Relaxed structures: Fd-3m Ti2C(110) on F-43m BN(110)

1 cell of Ti2C(110) on 6 of BN(110), with [1-10] along [1-1-1]; the film is strained by +2.7% and +2.7% in the plane and −1.4% along its normal. The learned potential PET-MAD placed the film on the substrate, for up to three pairs of terminations. DFT then relaxed up to 6 Å on each side of the interface, with the rest of the substrate held and the rest of the film rigid, and the same atoms of each slab alone.

The interface (66 B, 16 C, 66 N and 32 Ti atoms), relaxed in r2SCAN+rVV10:
180
Lattice="5.1061 3.6106 0 -5.1061 7.2211 0 0 0 40.32" pbc="T T F"
N -1.277 2.765 7.414
N 1.276 2.765 7.414
N 3.829 2.765 7.414
N -3.83 6.375 7.414
N -1.277 6.375 7.414
N 1.276 6.375 7.414
B 0 3.421 7.633
B 2.553 3.421 7.633
B -2.554 7.031 7.633
B -0.001 7.031 7.633
B 2.553 7.031 7.633
B -0.001 10.642 7.633
B 1.276 1.801 8.636
B -1.277 5.412 8.636
B 1.276 5.412 8.636
B 3.829 5.412 8.636
B -1.277 9.022 8.636
B 1.276 9.022 8.636
N 0 0.923 8.654
N -2.553 4.534 8.654
N 0 4.534 8.654
N 2.553 4.534 8.654
N -2.553 8.144 8.654
N 0 8.144 8.654
N -1.277 2.706 9.961
N 1.276 2.706 9.961
B 0 3.607 9.978
B 2.553 3.607 9.978
N -3.83 6.317 9.961
N -1.277 6.317 9.961
N 1.276 6.317 9.961
B -2.553 7.217 9.978
B 0 7.217 9.978
B 2.553 7.217 9.978
N -1.277 9.928 9.961
B 0 10.828 9.978
N 0 0.903 11.23
B -1.277 1.805 11.23
B 1.276 1.805 11.23
N -2.553 4.513 11.23
N 0 4.513 11.23
N 2.553 4.513 11.23
B -3.83 5.416 11.23
B -1.277 5.416 11.23
B 1.276 5.416 11.23
N -2.553 8.124 11.23
N 0 8.124 11.23
B -1.276 9.026 11.23
B 0 0 12.506
N -1.276 2.708 12.506
N 1.276 2.708 12.506
N 3.83 2.708 12.506
B -2.553 3.611 12.506
B 0 3.611 12.506
B 2.553 3.611 12.506
N -3.83 6.318 12.506
N -1.277 6.318 12.506
N 1.277 6.318 12.506
B -2.553 7.221 12.506
B 0 7.221 12.506
N 0 0.903 13.783
B -1.277 1.805 13.783
B 1.276 1.805 13.783
N -2.553 4.513 13.783
N 0 4.513 13.783
N 2.553 4.513 13.783
B -3.83 5.416 13.783
B -1.277 5.416 13.783
B 1.276 5.416 13.783
N -2.553 8.124 13.783
N 0 8.124 13.783
B -1.276 9.026 13.783
B 0 0 15.059
N -1.276 2.708 15.059
N 1.276 2.708 15.059
N 3.83 2.708 15.059
B -2.553 3.611 15.059
B 0 3.611 15.059
B 2.553 3.611 15.059
N -3.83 6.318 15.059
N -1.277 6.318 15.059
N 1.277 6.318 15.059
B -2.553 7.221 15.059
B 0 7.221 15.059
N 0 0.903 16.336
B -1.277 1.805 16.336
B 1.276 1.805 16.336
N -2.553 4.513 16.336
N 0 4.513 16.336
N 2.553 4.513 16.336
B -3.83 5.416 16.336
B -1.277 5.416 16.336
B 1.276 5.416 16.336
N -2.553 8.124 16.336
N 0 8.124 16.336
B -1.276 9.026 16.336
N -1.278 2.706 17.56
N 1.276 2.699 17.619
B -2.549 3.618 17.611
B 0.002 3.603 17.579
B 2.549 3.593 17.612
N -3.83 6.314 17.616
N -1.278 6.326 17.618
N 1.282 6.329 17.622
B -2.559 7.218 17.606
B 0.001 7.223 17.605
N -1.277 9.917 17.631
B 0.004 10.821 17.624
N -0.004 4.555 18.841
B 3.825 5.371 18.809
N -0.002 0.902 18.893
B 1.256 1.797 18.933
N -2.562 4.536 18.921
N 2.548 4.502 18.881
B -1.291 5.411 18.903
B 1.286 5.406 18.875
N -2.549 8.133 18.943
N 0.005 8.117 18.939
B -3.827 5.425 18.959
B -1.263 9.015 18.972
N -1.303 2.736 19.888
B -0.068 3.575 19.977
B -2.56 7.029 19.989
B -0.021 7.046 19.993
B 2.628 3.496 20.128
B 2.58 7.163 20.147
N 1.239 2.751 20.19
N -1.276 6.336 20.228
N -3.814 6.37 20.189
N 1.256 6.359 20.244
N -1.241 9.929 20.207
B 0.011 10.794 20.178
Ti 1.316 4.483 21.496
Ti -0.923 2.399 21.683
Ti 3.813 3.401 22.374
Ti -1.183 5.133 22.37
Ti 1.645 7.074 22.548
Ti 1.51 1.784 22.628
C 2.694 5.283 22.86
C 0.219 3.485 22.973
C -2.384 4.477 24.037
C 2.794 2.554 24.08
Ti 1.559 4.29 24.233
Ti -3.598 6.193 24.172
Ti -1.117 8.04 24.164
Ti -1.192 2.717 24.271
Ti 1.634 1.659 25.63
Ti 4.032 3.358 25.596
Ti -1.209 5.34 25.584
C -2.335 7.11 25.624
Ti 1.507 7.275 25.609
C 0.211 8.928 25.606
C 2.776 2.61 27.121
C -2.334 4.417 27.12
Ti -3.567 6.165 27.057
Ti -1.096 8.083 27.056
Ti -1.096 2.666 27.186
Ti 1.54 4.359 27.183
Ti 1.517 1.836 28.617
C 0.223 3.514 28.612
Ti 3.93 3.539 28.614
Ti -1.07 5.196 28.613
C 2.776 5.319 28.613
Ti 1.621 7.1 28.617
Ti -1.089 2.662 30.036
Ti 1.533 4.369 30.039
C 2.777 2.612 30.114
C -2.328 4.42 30.112
Ti -3.577 6.189 30.084
Ti -1.077 8.067 30.084
C -2.327 7.126 31.542
C 0.225 8.933 31.538
Ti 1.658 1.708 31.616
Ti 4.006 3.369 31.612
Ti -1.208 5.322 31.614
Ti 1.549 7.274 31.611
Ti -3.579 6.185 32.914
Ti -1.078 8.066 32.914
C 2.931 2.404 32.986
C -2.481 4.627 32.985

The strained slab of Fd-3m Ti2C(110) alone (16 C and 32 Ti atoms), relaxed in r2SCAN+rVV10:
48
Lattice="5.1061 3.6106 0 -5.1061 7.2211 0 0 0 25.6" pbc="T T F"
Ti -1.053 2.667 6.965
Ti 1.514 4.453 6.965
Ti 1.494 1.901 8.268
C 0.23 3.562 8.311
Ti 3.927 3.621 8.268
Ti -1.035 5.222 8.269
C 2.783 5.367 8.311
Ti 1.64 7.113 8.268
C 2.801 2.634 9.704
Ti -1.096 2.729 9.733
Ti 1.557 4.393 9.733
C -2.341 4.488 9.705
Ti -3.569 6.227 9.811
Ti -1.077 8.118 9.811
Ti 1.642 1.738 11.232
Ti 4.032 3.428 11.231
Ti -1.182 5.385 11.232
C -2.323 7.172 11.248
Ti 1.534 7.306 11.232
C 0.23 8.977 11.248
C 2.785 2.659 12.744
C -2.325 4.465 12.743
Ti -3.559 6.213 12.681
Ti -1.087 8.132 12.679
Ti -1.088 2.715 12.809
Ti 1.548 4.407 12.806
Ti 1.526 1.884 14.24
C 0.232 3.562 14.235
Ti 3.939 3.588 14.237
Ti -1.061 5.245 14.236
C 2.785 5.367 14.237
Ti 1.63 7.148 14.24
Ti -1.081 2.711 15.66
C 2.786 2.661 15.737
Ti 1.542 4.417 15.662
C -2.319 4.468 15.736
Ti -3.568 6.237 15.707
Ti -1.068 8.115 15.707
Ti 1.667 1.756 17.239
Ti 4.015 3.417 17.235
Ti -1.199 5.371 17.237
C -2.318 7.174 17.165
Ti 1.558 7.323 17.234
C 0.234 8.981 17.161
Ti -3.57 6.233 18.537
Ti -1.069 8.114 18.537
C 2.94 2.452 18.609
C -2.473 4.675 18.608

The interface (66 B, 16 C, 66 N and 32 Ti atoms), relaxed in r2SCAN+rVV10:
180
Lattice="5.1061 3.6106 0 -5.1061 7.2211 0 0 0 40.32" pbc="T T F"
N -1.277 2.765 7.225
N 1.276 2.765 7.225
N 3.829 2.765 7.225
N -3.83 6.375 7.225
N -1.277 6.375 7.225
N 1.276 6.375 7.225
B 0 3.421 7.445
B 2.553 3.421 7.445
B -2.554 7.031 7.445
B -0.001 7.031 7.445
B 2.553 7.031 7.445
B -0.001 10.642 7.445
B 1.276 1.801 8.448
B -1.277 5.412 8.448
B 1.276 5.412 8.448
B 3.829 5.412 8.448
B -1.277 9.022 8.448
B 1.276 9.022 8.448
N 0 0.923 8.466
N -2.553 4.534 8.466
N 0 4.534 8.466
N 2.553 4.534 8.466
N -2.553 8.144 8.466
N 0 8.144 8.466
N -1.277 2.706 9.773
N 1.276 2.706 9.773
B 0 3.607 9.789
B 2.553 3.607 9.789
N -3.83 6.317 9.773
N -1.277 6.317 9.773
N 1.276 6.317 9.773
B -2.553 7.217 9.789
B 0 7.217 9.789
B 2.553 7.217 9.789
N -1.277 9.928 9.773
B 0 10.828 9.789
N 0 0.903 11.042
B -1.277 1.805 11.042
B 1.276 1.805 11.042
N -2.553 4.513 11.042
N 0 4.513 11.042
N 2.553 4.513 11.042
B -3.83 5.416 11.042
B -1.277 5.416 11.042
B 1.276 5.416 11.042
N -2.553 8.124 11.042
N 0 8.124 11.042
B -1.276 9.026 11.042
B 0 0 12.318
N -1.276 2.708 12.318
N 1.276 2.708 12.318
N 3.83 2.708 12.318
B -2.553 3.611 12.318
B 0 3.611 12.318
B 2.553 3.611 12.318
N -3.83 6.318 12.318
N -1.277 6.318 12.318
N 1.277 6.318 12.318
B -2.553 7.221 12.318
B 0 7.221 12.318
N 0 0.903 13.595
B -1.277 1.805 13.595
B 1.276 1.805 13.595
N -2.553 4.513 13.595
N 0 4.513 13.595
N 2.553 4.513 13.595
B -3.83 5.416 13.595
B -1.277 5.416 13.595
B 1.276 5.416 13.595
N -2.553 8.124 13.595
N 0 8.124 13.595
B -1.276 9.026 13.595
B 0 0 14.871
N -1.276 2.708 14.871
N 1.276 2.708 14.871
N 3.83 2.708 14.871
B -2.553 3.611 14.871
B 0 3.611 14.871
B 2.553 3.611 14.871
N -3.83 6.318 14.871
N -1.277 6.318 14.871
N 1.277 6.318 14.871
B -2.553 7.221 14.871
B 0 7.221 14.871
N 0 0.903 16.148
B -1.277 1.805 16.148
B 1.276 1.805 16.148
N -2.553 4.513 16.148
N 0 4.513 16.148
N 2.553 4.513 16.148
B -3.83 5.416 16.148
B -1.277 5.416 16.148
B 1.276 5.416 16.148
N -2.553 8.124 16.148
N 0 8.124 16.148
B -1.276 9.026 16.148
N -1.272 2.706 17.42
N 1.272 2.712 17.43
N 3.827 2.708 17.419
B -2.542 3.603 17.411
B 0.001 3.609 17.411
B 2.554 3.604 17.411
B 5.103 3.61 17.425
N -3.834 6.312 17.386
N -1.277 6.316 17.433
N 1.286 6.313 17.444
B -2.562 7.214 17.403
B 0 7.212 17.428
N -0.013 0.907 18.72
B 1.259 1.781 18.735
N -2.542 4.532 18.706
N 2.561 4.516 18.749
N -2.57 8.133 18.672
N 0.002 8.115 18.692
B -1.28 9.004 18.698
B 1.262 8.999 18.653
B -1.264 1.795 18.753
N 0.01 4.556 18.753
B -1.276 5.44 18.753
B 1.294 5.417 18.78
B -0.003 3.445 19.766
B 2.538 3.403 19.766
N -3.838 6.314 19.788
B -2.596 7.131 19.821
B 2.586 7.086 19.79
N -1.262 2.786 19.954
N 1.266 2.764 20.007
B 5.059 3.577 19.994
N -1.275 6.396 20.027
B 0.062 7.159 19.955
N -1.327 9.885 19.977
N 1.328 6.379 20.054
C 0.034 0.619 21.459
Ti -1.315 8.092 21.47
Ti -3.792 6.262 21.683
Ti 1.078 7.089 22.422
Ti 1.196 1.675 22.634
Ti -1.219 5.49 22.783
Ti 4.01 3.542 22.91
C 0.004 8.952 22.944
C -2.499 7.191 22.973
C 0.095 6.258 24.199
C 0.075 0.916 24.285
Ti 1.294 4.533 24.345
Ti -1.157 7.982 24.31
Ti -1.161 2.651 24.355
Ti -3.818 6.352 24.376
Ti 1.332 7.072 25.737
Ti 1.239 1.827 25.776
C 0.094 3.596 25.795
Ti 3.935 3.743 25.81
Ti -1.054 5.374 25.79
C 2.635 5.42 25.779
Ti -1.137 2.653 27.222
Ti 1.336 4.573 27.224
C 0.1 0.907 27.287
C 0.1 6.319 27.286
Ti -3.77 6.38 27.349
Ti -1.138 8.069 27.352
Ti 1.361 1.686 28.777
Ti 4.054 3.588 28.782
Ti -1.159 5.545 28.788
C -2.453 7.227 28.781
Ti 1.253 7.252 28.785
C 0.1 9.032 28.78
Ti -1.129 2.66 30.234
Ti 1.343 4.578 30.249
Ti -3.768 6.378 30.216
Ti -1.14 8.076 30.2
C 0.113 0.894 30.283
C 0.094 6.338 30.289
Ti 1.237 1.889 31.7
C 0.09 3.637 31.684
Ti 3.91 3.779 31.703
C 2.644 5.444 31.68
Ti -1.024 5.427 31.803
Ti 1.326 7.092 31.802
Ti -1.13 2.649 33.024
Ti 1.353 4.559 33.09
C 0.245 6.126 33.164

The strained slab of Fd-3m Ti2C(110) alone (16 C and 32 Ti atoms), relaxed in r2SCAN+rVV10:
48
Lattice="5.1061 3.6106 0 -5.1061 7.2211 0 0 0 25.6" pbc="T T F"
C 0.297 0.714 6.889
Ti -3.694 6.357 6.978
Ti -1.115 8.128 7.01
Ti 1.352 1.705 8.255
Ti 4.117 3.66 8.256
Ti -1.12 5.603 8.315
Ti 1.265 7.291 8.314
C -2.422 7.272 8.351
C 0.127 9.075 8.352
C 0.124 0.96 9.767
C 0.142 6.35 9.776
Ti -3.727 6.406 9.791
Ti -1.102 8.109 9.787
Ti -1.108 2.703 9.866
Ti 1.372 4.611 9.877
Ti 1.279 1.865 11.289
C 0.132 3.652 11.308
Ti 3.993 3.784 11.291
Ti -1.013 5.439 11.296
C 2.691 5.462 11.308
Ti 1.386 7.136 11.295
Ti -1.101 2.693 12.736
Ti 1.373 4.613 12.737
C 0.136 0.947 12.801
C 0.137 6.358 12.8
Ti -3.733 6.419 12.862
Ti -1.102 8.109 12.865
Ti 1.398 1.725 14.291
Ti 4.091 3.628 14.295
Ti -1.122 5.584 14.302
C -2.417 7.266 14.294
Ti 1.29 7.291 14.298
C 0.136 9.072 14.293
Ti -1.093 2.699 15.748
Ti -3.731 6.418 15.729
Ti -1.104 8.116 15.714
C 0.15 0.934 15.796
Ti 1.38 4.617 15.762
C 0.13 6.377 15.802
Ti 1.274 1.929 17.213
C 0.126 3.676 17.198
Ti 3.947 3.818 17.216
C 2.68 5.484 17.194
Ti -0.988 5.466 17.317
Ti 1.363 7.131 17.316
Ti -1.093 2.688 18.538
Ti 1.389 4.598 18.604
C 0.281 6.165 18.677

The strained slab of Fd-3m Ti2C(110) alone (16 C and 32 Ti atoms), relaxed in r2SCAN+rVV10:
48
Lattice="5.1061 3.6106 0 -5.1061 7.2211 0 0 0 25.6" pbc="T T F"
C 2.392 3.613 6.929
C -2.393 4.965 6.929
Ti -1.284 3.397 7.053
Ti 1.283 5.181 7.053
Ti 1.347 2.623 8.315
Ti 3.674 4.268 8.314
Ti -1.348 5.955 8.315
Ti 1.431 7.92 8.315
C 0 4.289 8.397
C 2.553 6.094 8.397
Ti -1.302 3.423 9.849
C 2.558 3.379 9.828
C -2.559 5.199 9.828
Ti 1.302 5.155 9.849
Ti -3.794 6.947 9.939
Ti -1.312 8.853 9.939
Ti 3.802 4.163 11.348
Ti -1.405 6.11 11.349
Ti 1.407 2.469 11.35
C -2.552 7.9 11.367
Ti 1.305 8.027 11.35
C 0.001 9.706 11.367
Ti -3.788 6.941 12.797
Ti -1.316 8.86 12.796
Ti -1.317 3.443 12.925
C 2.556 3.387 12.861
Ti 1.319 5.136 12.922
C -2.554 5.194 12.86
Ti 1.297 2.614 14.358
C 0.004 4.291 14.356
Ti 3.71 4.318 14.353
Ti -1.288 5.971 14.352
C 2.557 6.096 14.357
Ti 1.401 7.874 14.357
Ti -1.314 3.449 15.791
Ti 1.321 5.139 15.791
Ti -3.772 6.936 15.813
Ti -1.313 8.877 15.812
C 2.546 3.41 15.863
C -2.532 5.177 15.861
Ti 1.418 2.419 17.283
Ti 3.865 4.146 17.277
Ti -1.394 6.173 17.277
C -2.544 7.905 17.256
Ti 1.26 8.049 17.279
C 0.009 9.708 17.259
Ti -3.787 6.955 18.61
Ti -1.291 8.836 18.61
